Relaxed structures: In0.0625Al0.6875Ga0.25Sb/GaSb on InAs(001)

Each layer is strained to the substrate's lattice, and an alloy is one quasirandom cell.

Bulk In0.0625Al0.6875Ga0.25Sb, strained in its (001) plane (11 Al, 4 Ga, 1 In and 16 Sb atoms), relaxed in r2SCAN+rVV10:
32
Lattice="8.6069 0 0 0 8.6069 0 0 0 12.5168" pbc="T T T"
Al 0.009 4.318 0.801
Ga 4.296 4.313 0.81
Al 0.008 8.593 0.805
Al 4.294 8.592 0.811
Sb 6.453 0.007 2.361
Sb 2.159 4.315 2.362
Sb 6.447 4.298 2.353
Sb 2.152 8.597 2.37
Al 2.154 2.154 3.912
Ga 6.445 2.156 3.916
Al 2.156 6.454 3.915
Al 6.447 6.455 3.917
Sb 4.307 2.152 5.481
Sb 8.598 2.154 5.463
Sb 0.009 6.453 5.453
Sb 4.292 6.456 5.473
Al 0.014 4.312 7.014
Ga 4.294 4.312 7.016
Al 0.015 8.598 7.015
Ga 4.294 8.6 7.017
Sb 6.45 4.384 8.525
Sb 6.448 8.525 8.528
Sb 2.164 0.002 8.597
Sb 2.161 4.302 8.593
Al 2.163 2.155 10.164
In 6.45 2.154 10.168
Al 2.16 6.452 10.166
Al 6.444 6.451 10.168
Sb 4.303 6.445 11.748
Sb 8.603 6.456 11.727
Sb 0.086 2.152 11.801
Sb 4.224 2.157 11.817

A superlattice of the two layers (17 Al, 30 Ga, 1 In and 48 Sb atoms), relaxed in r2SCAN:
96
Lattice="8.6069 0 0 0 8.6069 0 0 0 37.1673" pbc="T T T"
Al 4.305 0.001 0.803
Al 8.604 0.002 0.803
Ga 4.308 4.298 0.799
Al 8.606 4.301 0.799
Sb 2.163 4.297 2.342
Sb 2.154 0.006 2.352
Sb 6.452 0.01 2.367
Sb 6.447 4.296 2.359
Al 2.155 2.154 3.913
Ga 6.445 2.156 3.92
Al 2.158 6.453 3.891
Al 6.448 6.455 3.916
Sb 0.016 6.453 5.444
Sb 4.306 2.152 5.483
Sb 8.601 2.153 5.464
Sb 4.288 6.455 5.464
Al 0.018 4.314 7.011
Ga 4.292 4.313 7.015
Al 0.019 8.595 7.012
Ga 4.293 8.597 7.016
Sb 6.452 4.385 8.522
Sb 6.451 8.523 8.525
Sb 2.164 0.002 8.598
Sb 2.161 4.302 8.594
Al 2.163 2.155 10.165
In 6.452 2.153 10.168
Al 2.16 6.452 10.165
Al 6.445 6.452 10.168
Sb 4.303 6.447 11.747
Sb 8.605 6.456 11.726
Sb 0.089 2.151 11.805
Sb 4.223 2.156 11.82
Al 0.011 4.32 13.319
Ga 4.295 4.316 13.328
Al 0.01 8.591 13.323
Al 4.293 8.59 13.332
Sb 6.456 0.005 14.876
Sb 2.157 4.322 14.887
Sb 6.45 4.301 14.867
Sb 2.15 8.59 14.896
Al 2.151 2.155 16.429
Ga 6.448 2.157 16.427
Al 6.45 6.455 16.436
Al 2.153 6.453 16.46
Sb 4.308 2.153 17.983
Sb 8.595 2.155 17.977
Sb 4.309 6.455 18.003
Sb 8.599 6.452 17.996
Ga 4.308 0.005 19.532
Ga 8.601 0.005 19.527
Ga 4.308 4.299 19.532
Ga 8.601 4.299 19.531
Sb 2.15 0.004 21.059
Sb 6.455 0.001 21.067
Sb 2.15 4.3 21.061
Sb 6.455 4.303 21.068
Ga 2.15 2.152 22.599
Ga 6.455 2.152 22.601
Ga 2.15 6.456 22.594
Ga 6.455 6.456 22.6
Sb 0 2.152 24.136
Sb 4.302 2.152 24.135
Sb 0 6.456 24.134
Sb 4.301 6.456 24.133
Ga -0.001 0 25.67
Ga 4.302 0 25.67
Ga -0.001 4.304 25.67
Ga 4.302 4.304 25.67
Sb 2.151 0 27.205
Sb 6.454 0 27.204
Sb 2.151 4.304 27.205
Sb 6.454 4.304 27.204
Ga 2.151 2.152 28.739
Ga 6.454 2.152 28.739
Ga 2.151 6.456 28.739
Ga 6.454 6.456 28.739
Sb -0.001 2.151 30.275
Sb 4.303 2.152 30.274
Sb 4.303 6.455 30.273
Sb 8.606 6.456 30.273
Ga 0 -0.001 31.811
Ga 4.302 -0.001 31.809
Ga 0 4.304 31.808
Ga 4.302 4.304 31.808
Sb 2.153 0 33.346
Sb 6.453 0.001 33.344
Sb 2.151 4.303 33.342
Sb 6.455 4.303 33.34
Ga 2.153 2.154 34.88
Ga 6.453 2.154 34.878
Ga 2.154 6.452 34.88
Ga 6.452 6.452 34.876
Sb 4.305 2.156 36.416
Sb 8.606 2.151 36.412
Sb 4.307 6.447 36.421
Sb 8.603 6.455 36.415
